Relaxed structures from a DFT study of Pb on Sn's site in Zn2SnO4 (P4122)

They can include metastable forms and reference structures, such as a clean host or a free molecule. Learned potentials proposed many of the starting structures, and made any amorphous part.

A periodic cell (O64PbSn15Zn32, charge +2), relaxed in HSE06:
112
Lattice="6.133 6.133 -8.6148 6.133 -6.133 -8.6148 -6.133 6.133 -8.6148" pbc="T T T"
Zn 4.776 6.136 -23.719
O 4.55 3.207 -21.642
O 4.577 6.064 -21.619
Zn 6.143 4.748 -21.548
O 7.713 3.184 -21.424
Zn 4.578 7.673 -20.474
O 2.926 4.532 -19.497
O 6.215 4.569 -19.455
Sn 7.565 3.068 -19.38
O 2.895 1.619 -19.321
O 9.047 1.581 -19.28
O 2.933 7.706 -19.299
O 6.154 1.58 -19.237
Zn 4.603 4.677 -18.37
O 1.421 3.042 -17.37
O 7.657 0.109 -17.254
O 7.75 2.966 -17.314
O 1.566 6.198 -17.297
O 1.587 9.015 -17.339
O 10.738 0.109 -17.208
Sn 9.197 1.432 -17.231
Zn 6.266 1.587 -17.15
Pb 3.064 1.764 -17.23
O 4.563 6.198 -17.165
Sn 3.065 7.545 -17.231
O 4.708 3.041 -17.092
Zn 1.527 4.678 -16.091
Zn 1.593 10.478 -16.02
O 6.012 1.529 -15.155
O -0.024 1.581 -15.225
O 9.349 1.581 -15.182
O 3.197 7.705 -15.163
O 5.994 -1.523 -15.081
O 3.234 1.619 -15.14
Sn -1.434 3.068 -15.081
Zn 4.749 6.14 -15.064
Zn -1.386 6.151 -15.075
O -0.066 7.718 -15.126
Sn -1.444 9.202 -15.089
O 9.344 -1.572 -15.007
Zn 4.641 0 -15.006
Sn 4.744 3.108 -14.981
O 3.204 4.532 -14.965
O -0.085 4.569 -15.007
O 6.092 4.585 -14.984
O -0.061 10.693 -15.045
O 3.205 -1.638 -14.901
Zn 7.701 1.543 -14.007
Zn 1.52 1.553 -13.958
Zn 1.552 7.673 -13.988
O 4.574 -2.943 -12.985
Sn 9.212 -1.428 -12.951
Zn 6.127 -1.34 -12.97
O 4.537 -0.062 -12.957
O -1.583 3.184 -13.037
O 4.555 3.223 -12.96
O -1.585 6.051 -12.97
O 4.553 6.06 -12.955
O 7.708 -2.91 -12.887
Sn 3.075 -1.465 -12.869
O 1.582 -0.083 -12.877
O 7.71 -0.073 -12.892
O 7.688 3.191 -12.862
Zn -0.013 4.748 -12.914
Sn 3.051 4.705 -12.897
Zn 6.135 4.792 -12.877
O 1.58 3.207 -12.82
O 1.554 6.064 -12.843
Zn -1.523 7.686 -11.888
Zn 4.564 1.553 -11.816
Zn 4.562 7.676 -11.84
Sn 7.518 -3.024 -10.866
O 6.17 -1.547 -10.863
O -3.208 4.496 -10.946
O 2.917 -1.588 -10.837
Zn 1.382 0.018 -10.772
Zn 7.514 0.007 -10.783
Sn 7.569 3.048 -10.794
Sn 1.441 3.069 -10.758
O 0.058 4.56 -10.802
O 2.919 4.561 -10.841
O 6.269 4.61 -10.766
O 6.251 -4.604 -10.692
O 0.063 1.585 -10.721
O 2.919 1.589 -10.672
O 6.202 1.572 -10.727
Zn 1.354 6.136 -10.743
Zn -1.596 4.345 -9.826
Zn 4.566 -1.503 -9.695
Zn 4.594 4.581 -9.697
Zn 5.996 -4.545 -8.697
O 1.57 0.093 -8.67
O 1.58 2.942 -8.702
O 4.56 0.093 -8.562
Zn 0.001 1.392 -8.61
Zn 6.129 1.393 -8.623
Sn 3.065 1.457 -8.616
O -3.822 5.821 -8.631
O -2.309 5.822 -8.597
O 4.512 -3.166 -8.533
O -1.589 2.882 -8.508
O 4.55 2.942 -8.53
Zn 1.564 -1.503 -7.537
Zn 1.536 4.581 -7.536
O 3.211 1.589 -6.56
O -0.072 1.572 -6.505
O 3.213 -1.588 -6.396
Sn -1.439 3.047 -6.438
Zn 1.566 1.553 -5.417
Sn 3.055 -1.465 -4.363
O 1.593 -0.062 -4.276
Zn 1.489 0 -2.228

A periodic cell (O64PbSn15Zn32, charge -2), relaxed in HSE06:
112
Lattice="6.133 6.133 -8.6148 6.133 -6.133 -8.6148 -6.133 6.133 -8.6148" pbc="T T T"
Zn 4.761 6.137 -23.701
O 6.035 4.544 -23.599
O 4.54 3.211 -21.634
O 4.555 6.065 -21.585
Zn 6.122 4.75 -21.527
O 7.707 3.196 -21.443
O 2.938 4.553 -19.47
O 6.19 1.575 -19.359
Sn 7.559 3.068 -19.383
O 6.209 4.573 -19.446
O 9.04 1.589 -19.292
O 2.944 7.71 -19.284
Zn 4.592 4.555 -18.279
O 1.338 3.042 -17.367
O 7.735 0.085 -17.287
O 7.743 2.948 -17.329
O 1.566 6.205 -17.279
O 1.578 9.017 -17.322
O 10.664 0.084 -17.165
Pb 3.066 1.213 -17.225
Zn 0.019 1.401 -17.238
Zn 6.113 1.402 -17.214
Sn 9.2 1.46 -17.225
O 4.566 6.206 -17.173
Sn 3.065 7.551 -17.227
O 4.794 3.041 -17.085
Zn 1.54 4.555 -16.172
Zn 7.669 4.569 -16.136
Zn 1.498 10.658 -16.15
O 9.358 1.588 -15.158
O 3.189 7.711 -15.169
O -0.057 1.575 -15.093
O 6.123 1.588 -15.076
Sn -1.426 3.067 -15.071
Sn 4.709 3.059 -15.071
Zn -1.395 6.128 -15.073
Zn 4.747 6.123 -15.073
O -0.088 7.709 -15.122
Sn -1.467 9.201 -15.068
O 9.32 -1.581 -14.98
Zn 4.81 0.019 -15.036
O -0.077 4.572 -15.005
O 3.195 4.553 -14.981
O 6.076 4.581 -14.981
O 3.331 1.57 -14.868
Zn 1.597 1.56 -13.983
Zn 7.727 1.559 -13.979
Zn 1.547 7.685 -13.995
O 4.504 -2.948 -13.023
O -1.574 3.195 -13.01
O 4.581 3.248 -12.982
O -1.564 6.051 -12.983
O 4.541 6.077 -12.981
O 7.684 -2.886 -12.855
Sn 3.057 -1.444 -12.925
Zn 6.142 -1.396 -12.909
Sn 9.193 -1.441 -12.913
O 1.564 -0.082 -12.854
O 4.574 -0.108 -12.928
O 7.725 -0.057 -12.855
Sn -3.058 4.689 -12.911
Sn 3.071 4.693 -12.922
Zn 6.124 4.738 -12.928
Zn 0.011 4.75 -12.925
O 1.578 6.066 -12.867
O 1.592 3.211 -12.818
O 7.762 3.185 -12.813
Zn 4.594 1.567 -11.88
Zn -1.598 7.693 -11.853
Zn 4.539 7.692 -11.857
Zn -1.547 1.552 -11.843
O -3.33 7.702 -10.966
O 2.927 -1.588 -10.859
O 6.19 -1.552 -10.855
O -3.168 4.524 -10.853
O 0.098 4.543 -10.852
O 6.184 4.514 -10.88
O 2.946 4.553 -10.855
O 6.143 -4.545 -10.761
Sn 7.558 -3.074 -10.766
Zn 1.395 -0.005 -10.764
Zn 7.518 -0.01 -10.764
Sn 1.468 3.067 -10.768
Sn 7.587 3.068 -10.761
Zn 1.371 6.136 -10.75
O 0.088 1.577 -10.715
O 2.944 1.584 -10.672
O 6.212 1.572 -10.723
Zn 4.598 -1.564 -9.701
Zn -1.499 4.524 -9.687
Zn 4.618 4.611 -9.685
O -4.899 5.955 -8.77
O 1.577 0.075 -8.658
O 1.586 2.939 -8.706
O 4.555 0.076 -8.564
Zn 0 1.382 -8.604
Sn 3.065 1.448 -8.613
Zn 6.132 1.382 -8.619
O 4.522 -3.184 -8.509
O -1.579 2.883 -8.514
O 4.546 2.938 -8.516
O -1.234 5.956 -8.453
Zn 1.515 4.612 -7.536
O 3.189 1.583 -6.552
O -0.08 1.572 -6.5
Sn -1.454 3.068 -6.46
O 3.206 -1.589 -6.362
O -2.966 4.525 -6.369
O -0.051 4.514 -6.342
Zn 1.538 1.567 -5.343
O 1.56 -0.107 -4.295
Zn 1.323 0.02 -2.186

A periodic cell (O64PbSn15Zn32, charge +1, net moment 1 μB), relaxed in HSE06:
112
Lattice="6.133 6.133 -8.6148 6.133 -6.133 -8.6148 -6.133 6.133 -8.6148" pbc="T T T"
Zn 4.789 6.144 -23.723
O 4.555 3.216 -21.654
O 4.581 6.066 -21.625
Zn 6.144 4.744 -21.549
O 7.709 3.181 -21.416
Zn 4.58 7.675 -20.477
O 2.856 1.613 -19.461
O 2.933 4.539 -19.506
O 6.215 4.573 -19.457
Sn 7.557 3.064 -19.374
O 9.04 1.577 -19.279
O 2.94 7.698 -19.3
O 6.145 1.583 -19.247
Zn 4.606 4.656 -18.349
O 1.327 3.118 -17.413
O 7.649 0.12 -17.252
O 7.755 2.968 -17.312
O 1.565 6.199 -17.302
O 1.579 8.995 -17.344
O 10.746 0.121 -17.21
Sn 9.197 1.437 -17.231
Pb 3.061 1.785 -17.227
O 4.564 6.198 -17.161
Sn 3.065 7.541 -17.231
Zn 6.239 1.61 -17.146
O 4.798 3.112 -17.05
Zn 1.524 4.659 -16.112
Zn 1.594 10.477 -16.032
O -0.016 1.584 -15.216
O 9.356 1.577 -15.183
O 3.19 7.697 -15.162
O 5.978 -1.517 -15.089
O 6.029 1.527 -15.139
Sn -1.427 3.065 -15.088
Zn 4.746 6.132 -15.061
Zn -1.381 6.152 -15.077
O -0.067 7.722 -15.129
Sn -1.448 9.207 -15.094
O -0.061 10.691 -15.05
O 9.342 -1.565 -15.015
Zn 4.604 0.009 -15.02
O 3.273 1.612 -14.997
Sn 4.745 3.101 -14.966
O 3.197 4.538 -14.955
O -0.085 4.574 -15.004
O 6.096 4.594 -14.955
O 3.187 -1.659 -14.881
Zn 7.701 1.546 -14.014
Zn 1.551 1.552 -13.953
Zn 1.55 7.676 -13.984
O 4.571 -2.952 -12.983
Sn 9.213 -1.427 -12.954
Zn 6.133 -1.331 -12.986
O -1.579 3.18 -13.046
O -1.584 6.042 -12.985
O 4.543 6.068 -12.951
O 7.693 -2.885 -12.915
Sn 3.081 -1.472 -12.861
O 1.581 -0.092 -12.862
O 4.541 -0.073 -12.942
O 7.721 -0.064 -12.897
O 4.57 3.248 -12.934
O 7.692 3.182 -12.863
Zn -0.014 4.745 -12.912
Sn 3.049 4.706 -12.893
Zn 6.13 4.801 -12.862
O 1.575 3.216 -12.807
O 1.549 6.066 -12.838
Zn -1.556 7.685 -11.892
Zn 4.567 1.556 -11.828
Zn 4.562 7.678 -11.833
O -3.189 4.475 -10.966
Sn 7.517 -3.03 -10.884
O 6.165 -1.538 -10.894
O 2.916 -1.593 -10.83
Zn 1.379 0.018 -10.77
Zn 7.517 0 -10.787
Sn 7.58 3.048 -10.799
Sn 1.445 3.073 -10.753
O 0.059 4.558 -10.797
O 2.921 4.568 -10.832
O 6.285 4.617 -10.757
O 6.235 -4.606 -10.708
O 0.065 1.588 -10.718
O 2.922 1.59 -10.671
O 6.206 1.574 -10.733
Zn 1.341 6.144 -10.739
Zn -1.596 4.344 -9.814
Zn 4.582 -1.51 -9.702
Zn 4.605 4.591 -9.698
Zn 6.021 -4.522 -8.703
O 1.568 0.094 -8.666
O 1.582 2.944 -8.699
O -3.809 5.718 -8.663
O 4.562 0.094 -8.567
Zn -0.003 1.392 -8.604
Zn 6.133 1.393 -8.628
Sn 3.065 1.457 -8.617
O -2.319 5.721 -8.567
O 4.506 -3.164 -8.535
O -1.582 2.861 -8.502
O 4.549 2.944 -8.533
Zn 1.548 -1.51 -7.53
Zn 1.525 4.591 -7.534
O 3.209 1.59 -6.562
O -0.075 1.573 -6.499
O 3.214 -1.593 -6.402
Sn -1.449 3.048 -6.433
Zn 1.563 1.556 -5.405
Sn 3.05 -1.473 -4.371
O 1.589 -0.073 -4.291
Zn 1.527 0.01 -2.214

A periodic cell (O64PbSn15Zn32, charge +2), relaxed in DD-RSH-CAM:
112
Lattice="6.133 6.133 -8.6148 6.133 -6.133 -8.6148 -6.133 6.133 -8.6148" pbc="T T T"
Zn 4.766 6.136 -23.719
O 4.543 3.209 -21.652
O 4.569 6.047 -21.616
Zn 6.143 4.739 -21.547
O 7.722 3.186 -21.416
Zn 4.583 7.667 -20.474
O 2.927 4.525 -19.506
O 6.233 4.564 -19.453
Sn 7.577 3.072 -19.382
O 2.895 1.625 -19.304
O 9.048 1.592 -19.27
O 2.933 7.715 -19.287
O 6.177 1.592 -19.246
Zn 4.613 4.678 -18.367
O 1.434 3.027 -17.377
O 7.668 0.129 -17.253
O 7.759 2.971 -17.325
O 1.572 6.212 -17.294
O 1.595 9.013 -17.347
O 10.727 0.129 -17.209
Sn 9.197 1.446 -17.231
Zn 6.278 1.609 -17.151
Pb 3.064 1.757 -17.23
O 4.558 6.212 -17.168
Sn 3.065 7.551 -17.231
O 4.696 3.027 -17.086
Zn 1.517 4.679 -16.094
Zn 1.597 10.476 -16.021
O 5.995 1.538 -15.157
O -0.047 1.592 -15.216
O 3.234 1.625 -15.157
O 9.348 1.593 -15.192
O 3.197 7.714 -15.175
Sn -1.447 3.072 -15.079
Zn 4.739 6.14 -15.065
Zn -1.399 6.152 -15.076
O -0.082 7.725 -15.125
Sn -1.451 9.204 -15.089
O 9.346 -1.579 -14.994
Zn 4.638 -0.002 -14.991
Sn 4.732 3.107 -14.987
O 3.203 4.525 -14.956
O -0.103 4.565 -15.009
O 6.073 4.576 -14.988
O -0.074 10.685 -15.046
O 3.208 -1.643 -14.894
Zn 1.513 1.55 -13.957
Zn 7.696 1.537 -14.003
Zn 1.547 7.667 -13.987
O 4.565 -2.943 -12.998
Zn 6.128 -1.359 -12.963
O 4.534 -0.081 -12.953
O -1.592 3.186 -13.045
O 4.545 3.219 -12.976
O -1.591 6.036 -12.969
O 4.548 6.042 -12.956
O 7.718 -2.914 -12.871
Sn 3.074 -1.472 -12.873
Sn 9.211 -1.437 -12.95
O 1.589 -0.097 -12.878
O 7.715 -0.09 -12.892
Zn -0.013 4.739 -12.915
Sn 3.052 4.696 -12.898
Zn 6.135 4.773 -12.885
O 1.587 3.209 -12.81
O 7.698 3.19 -12.849
O 1.561 6.047 -12.846
Zn -1.517 7.683 -11.89
Zn 4.569 1.549 -11.814
Zn 4.567 7.669 -11.844
O -3.211 4.491 -10.953
Sn 7.53 -3.025 -10.861
O 2.919 -1.593 -10.851
O 6.189 -1.557 -10.859
O 2.917 4.554 -10.853
Zn 1.396 0.019 -10.771
Zn 7.524 0.007 -10.783
Sn 7.577 3.049 -10.791
Sn 1.447 3.071 -10.758
O 0.071 4.552 -10.802
O 6.28 4.599 -10.772
O 6.267 -4.595 -10.69
O 0.079 1.591 -10.722
O 2.919 1.6 -10.662
O 6.219 1.578 -10.727
Zn 1.364 6.136 -10.743
Zn -1.599 4.344 -9.826
Zn 4.569 -1.494 -9.696
Zn 4.598 4.589 -9.696
Zn 5.984 -4.523 -8.696
O 1.577 0.112 -8.668
O 1.587 2.944 -8.714
O 4.553 0.112 -8.564
Zn 0 1.403 -8.61
Zn 6.13 1.403 -8.622
Sn 3.065 1.469 -8.616
O -3.811 5.829 -8.63
O -2.32 5.83 -8.599
O 4.504 -3.162 -8.521
O -1.597 2.88 -8.5
O 4.543 2.944 -8.519
Zn 1.561 -1.494 -7.536
Zn 1.532 4.589 -7.536
O 3.211 1.599 -6.57
O -0.089 1.578 -6.505
O -0.15 4.598 -6.46
O 3.211 -1.593 -6.381
Sn -1.446 3.049 -6.441
Zn 1.561 1.549 -5.418
Sn 3.056 -1.472 -4.359
O 1.596 -0.081 -4.28
Zn 1.492 -0.002 -2.243

A periodic cell (O64PbSn15Zn32, charge +1, net moment 1 μB), relaxed in DD-RSH-CAM:
112
Lattice="6.133 6.133 -8.6148 6.133 -6.133 -8.6148 -6.133 6.133 -8.6148" pbc="T T T"
Zn 4.781 6.144 -23.724
O 4.547 3.217 -21.664
O 4.576 6.051 -21.623
Zn 6.144 4.737 -21.548
O 7.717 3.181 -21.411
Zn 4.586 7.667 -20.477
O 2.93 4.532 -19.518
O 6.231 4.569 -19.454
O 2.856 1.62 -19.444
Sn 7.569 3.072 -19.38
O 6.169 1.596 -19.254
O 9.039 1.591 -19.268
O 2.94 7.708 -19.289
Zn 4.615 4.658 -18.346
O 1.347 3.104 -17.416
O 1.588 8.99 -17.35
O 7.66 0.138 -17.251
O 7.765 2.974 -17.325
O 1.571 6.212 -17.299
O 10.735 0.139 -17.211
Sn 9.197 1.447 -17.231
Pb 3.06 1.769 -17.228
O 4.559 6.211 -17.163
Sn 3.065 7.542 -17.231
Zn 6.254 1.633 -17.145
O 4.778 3.099 -17.046
Zn 1.514 4.661 -16.115
Zn 1.6 10.474 -16.031
O -0.039 1.597 -15.209
O 9.357 1.591 -15.194
O 3.19 7.707 -15.173
O 6.015 1.537 -15.141
Sn -1.439 3.073 -15.082
Zn 4.736 6.133 -15.06
Zn -1.395 6.152 -15.077
O -0.084 7.727 -15.128
Sn -1.452 9.209 -15.094
O -0.072 10.684 -15.051
O 9.345 -1.572 -15.005
Zn 4.602 0.008 -15.002
O 3.274 1.619 -15.015
Sn 4.736 3.101 -14.971
O -0.101 4.57 -15.007
O 6.077 4.585 -14.958
O 3.192 -1.666 -14.871
O 3.199 4.532 -14.944
Zn 1.549 1.55 -13.954
Zn 7.695 1.54 -14.012
Zn 1.544 7.667 -13.985
O -1.587 3.181 -13.051
O 4.559 -2.951 -12.997
Sn 9.214 -1.431 -12.956
Zn 6.133 -1.348 -12.977
O -1.589 6.03 -12.984
O 7.704 -2.887 -12.898
Sn 3.075 -1.477 -12.859
O 1.586 -0.103 -12.863
O 4.536 -0.092 -12.939
O 7.725 -0.081 -12.898
O 4.559 3.245 -12.949
O 7.703 3.183 -12.85
Zn -0.014 4.737 -12.914
Sn 3.049 4.702 -12.891
Zn 6.131 4.784 -12.87
O 4.538 6.052 -12.949
O 1.583 3.217 -12.798
O 1.555 6.051 -12.839
Zn -1.552 7.683 -11.891
Zn 4.571 1.551 -11.827
Zn 4.567 7.673 -11.836
O -3.195 4.468 -10.976
Sn 7.527 -3.032 -10.876
O 6.186 -1.548 -10.891
O 2.92 -1.598 -10.84
Zn 1.392 0.018 -10.77
Zn 7.527 0.001 -10.787
Sn 7.585 3.046 -10.793
Sn 1.449 3.076 -10.753
O 0.07 4.551 -10.796
O 2.918 4.561 -10.843
O 6.296 4.605 -10.765
O 6.248 -4.595 -10.706
O 0.082 1.594 -10.719
O 2.919 1.602 -10.66
O 6.221 1.579 -10.735
Zn 1.349 6.144 -10.738
Zn -1.602 4.342 -9.815
Zn 4.587 -1.5 -9.703
Zn 4.609 4.6 -9.699
Zn 6.006 -4.498 -8.703
O 1.575 0.113 -8.664
O 1.588 2.946 -8.709
O -3.797 5.715 -8.663
O 4.555 0.113 -8.568
Zn -0.004 1.401 -8.604
Zn 6.134 1.402 -8.628
Sn 3.065 1.467 -8.616
O -2.331 5.717 -8.567
O 4.497 -3.159 -8.522
O -1.59 2.857 -8.497
O 4.542 2.946 -8.524
Zn 1.543 -1.5 -7.529
Zn 1.521 4.6 -7.534
O 3.211 1.602 -6.572
O -0.09 1.578 -6.498
O -0.165 4.604 -6.466
O 3.21 -1.598 -6.392
Sn -1.454 3.046 -6.439
Zn 1.559 1.551 -5.406
Sn 3.055 -1.477 -4.372
O 1.594 -0.092 -4.294
Zn 1.529 0.009 -2.232

A periodic cell (O64PbSn15Zn32), relaxed in DD-RSH-CAM:
112
Lattice="6.133 6.133 -8.6148 6.133 -6.133 -8.6148 -6.133 6.133 -8.6148" pbc="T T T"
Zn 4.739 6.134 -23.696
O 4.539 3.203 -21.645
O 4.554 6.045 -21.588
Zn 6.129 4.736 -21.538
O 7.723 3.201 -21.436
O 2.929 4.537 -19.493
O 2.9 1.592 -19.357
Sn 7.58 3.067 -19.386
O 6.225 4.556 -19.437
O 6.217 1.581 -19.336
O 9.057 1.594 -19.282
O 2.934 7.728 -19.28
Zn 4.589 4.595 -18.313
O 1.536 2.962 -17.352
O 7.717 0.092 -17.28
O 7.729 2.935 -17.335
O 1.578 6.226 -17.284
O 1.591 9.057 -17.337
O 4.627 0.034 -17.162
O 10.68 0.093 -17.185
Pb 3.066 1.416 -17.232
Zn 6.152 1.408 -17.219
Sn 9.198 1.454 -17.233
O 4.554 6.225 -17.181
Sn 3.067 7.583 -17.231
O 4.596 2.962 -17.113
Zn 1.543 4.596 -16.153
Zn 1.533 10.687 -16.143
O 9.341 1.594 -15.184
O 3.198 7.727 -15.183
Zn 4.761 0.004 -15.051
O -0.086 1.582 -15.128
O 3.232 1.591 -15.108
O 6.056 1.585 -15.115
Sn -1.448 3.068 -15.077
Sn 4.697 3.074 -15.062
Zn -1.399 6.133 -15.081
Zn 4.735 6.136 -15.077
O -0.095 7.714 -15.128
Sn -1.458 9.201 -15.078
O 3.196 -1.592 -14.975
O 9.333 -1.59 -14.977
O 3.202 4.537 -14.973
O -0.093 4.557 -15.028
O 6.049 4.564 -15.02
O -0.098 10.684 -15.024
Zn 1.543 1.549 -13.983
Zn 7.696 1.55 -13.996
Zn 1.545 7.681 -14.002
O 4.53 -2.933 -13.031
O 4.556 -0.094 -12.964
O -1.591 3.2 -13.028
O 4.548 3.212 -13.016
O -1.577 6.04 -12.979
O 4.549 6.046 -12.976
Sn 3.064 -1.451 -12.926
Zn 6.134 -1.395 -12.926
Sn 9.202 -1.449 -12.93
O 1.576 -0.093 -12.871
O 7.717 -0.087 -12.874
Zn 0.002 4.736 -12.927
Sn 3.065 4.683 -12.923
Zn 6.131 4.737 -12.925
O 1.579 6.044 -12.876
O 7.718 -2.92 -12.834
O 1.593 3.204 -12.82
O 7.734 3.2 -12.819
Zn -1.544 7.682 -11.866
Zn 4.569 7.683 -11.855
Zn -1.546 1.548 -11.847
Zn 4.588 1.551 -11.846
O 2.928 -1.594 -10.876
O -3.197 4.541 -10.875
O 2.932 4.543 -10.874
Sn 7.567 -3.06 -10.787
O 6.216 -1.569 -10.831
Zn 1.398 0 -10.769
Zn 7.53 0.003 -10.773
Sn 1.456 3.068 -10.772
Sn 7.587 3.07 -10.771
O 6.219 4.548 -10.83
O 0.097 4.551 -10.827
Zn 1.393 6.135 -10.769
O 6.208 -4.549 -10.735
O 0.094 1.581 -10.722
O 2.933 1.594 -10.665
O 6.227 1.582 -10.723
Zn 4.583 -1.545 -9.698
Zn -1.534 4.555 -9.707
Zn 4.586 4.588 -9.695
O 1.579 0.093 -8.666
O 1.594 2.933 -8.722
O -4.628 6.166 -8.688
Zn 6.113 -4.724 -8.631
O 4.553 0.092 -8.569
Zn 0 1.397 -8.615
Zn 6.131 1.397 -8.62
Sn 3.067 1.452 -8.617
O 4.536 -3.199 -8.514
O -1.591 2.925 -8.514
O 4.539 2.934 -8.513
Zn 1.549 -1.544 -7.538
Zn 1.545 4.587 -7.54
O 3.199 1.594 -6.569
O -0.095 1.582 -6.512
Sn -1.456 3.069 -6.465
O 3.204 -1.594 -6.36
O -0.087 4.548 -6.406
Zn 1.544 1.551 -5.388
Sn 3.068 -1.452 -4.31
O 1.577 -0.095 -4.271
Zn 1.37 0.004 -2.184

A periodic cell (O64PbSn15Zn32, charge -1, net moment 1 μB), relaxed in DD-RSH-CAM:
112
Lattice="6.133 6.133 -8.6148 6.133 -6.133 -8.6148 -6.133 6.133 -8.6148" pbc="T T T"
Zn 4.748 6.139 -23.702
O 4.534 3.214 -21.655
O 4.55 6.046 -21.591
Zn 6.127 4.74 -21.537
O 7.721 3.202 -21.435
O 2.932 4.548 -19.492
O 6.213 1.584 -19.35
Sn 7.572 3.068 -19.387
O 6.226 4.564 -19.446
O 9.048 1.596 -19.283
O 2.939 7.726 -19.279
Zn 4.595 4.579 -18.294
O 1.436 3.008 -17.373
O 7.726 0.099 -17.282
O 7.742 2.942 -17.341
O 1.575 6.229 -17.284
O 1.589 9.036 -17.343
O 10.672 0.098 -17.183
Pb 3.066 1.338 -17.232
Zn 6.141 1.42 -17.214
Sn 9.199 1.461 -17.232
O 4.556 6.23 -17.181
Sn 3.066 7.572 -17.233
O 4.746 -0.052 -17.119
O 4.696 3.008 -17.092
Zn 1.536 4.579 -16.17
Zn 1.515 10.674 -16.156
Zn 7.674 4.583 -16.148
O 9.349 1.596 -15.181
O 3.193 7.727 -15.186
O -0.081 1.584 -15.115
O 6.083 1.593 -15.094
Sn -1.44 3.067 -15.078
Sn 4.699 3.073 -15.069
Zn -1.401 6.134 -15.08
Zn 4.734 6.133 -15.078
O -0.098 7.719 -15.128
Sn -1.465 9.201 -15.079
O 3.183 -1.603 -14.975
O 9.33 -1.587 -14.974
Zn 4.778 0.015 -15.039
O 3.278 1.586 -14.994
O 3.2 4.548 -14.974
O -0.095 4.564 -15.018
O 6.056 4.574 -15
O -0.104 10.678 -15.013
Zn 1.565 1.557 -13.981
Zn 7.71 1.558 -13.987
Zn 1.544 7.683 -13.998
O 4.515 -2.933 -13.038
O -1.589 3.202 -13.03
O 4.563 3.233 -13.008
O -1.577 6.038 -12.985
O 4.54 6.056 -12.98
Sn 3.061 -1.45 -12.928
Zn 6.139 -1.395 -12.922
Sn 9.195 -1.446 -12.922
O 1.576 -0.094 -12.865
O 4.558 -0.106 -12.946
O 7.725 -0.077 -12.87
Sn -3.063 4.683 -12.922
Zn 0.005 4.74 -12.926
Sn 3.071 4.687 -12.93
Zn 6.126 4.738 -12.927
O 1.582 6.046 -12.874
O 7.702 -2.9 -12.841
O 1.598 3.214 -12.81
O 7.749 3.2 -12.812
Zn -1.544 1.55 -11.852
Zn 4.597 1.56 -11.863
Zn -1.566 7.69 -11.87
Zn 4.554 7.691 -11.863
O 2.926 -1.595 -10.877
O -3.185 4.529 -10.875
O 2.935 4.545 -10.877
O 6.212 4.535 -10.851
O -3.278 7.719 -10.856
O 6.181 -4.54 -10.757
Sn 7.566 -3.06 -10.781
O 6.208 -1.56 -10.849
Zn 1.4 0 -10.771
Zn 7.531 -0.001 -10.772
Sn 1.464 3.067 -10.771
Sn 7.591 3.07 -10.772
O 0.102 4.544 -10.836
Zn 1.384 6.138 -10.763
O 0.097 1.585 -10.722
O 2.939 1.595 -10.666
O 6.23 1.584 -10.724
Zn 4.591 -1.55 -9.701
Zn -1.518 4.541 -9.694
Zn 4.596 4.599 -9.696
O 1.583 0.095 -8.665
O 1.595 2.935 -8.723
O -4.747 6.082 -8.731
Zn 6.123 -4.712 -8.636
O 4.548 0.095 -8.571
Zn 0.001 1.395 -8.613
Zn 6.131 1.395 -8.621
Sn 3.066 1.455 -8.618
O 4.523 -3.191 -8.509
O -1.59 2.903 -8.507
O 4.537 2.935 -8.512
Zn 1.536 4.6 -7.54
O 3.193 1.595 -6.57
O -0.098 1.585 -6.511
Sn -1.46 3.071 -6.463
O 3.206 -1.595 -6.358
O -0.079 4.535 -6.384
Zn 1.536 1.56 -5.372
O 1.574 -0.105 -4.289
Zn 1.354 0.015 -2.196
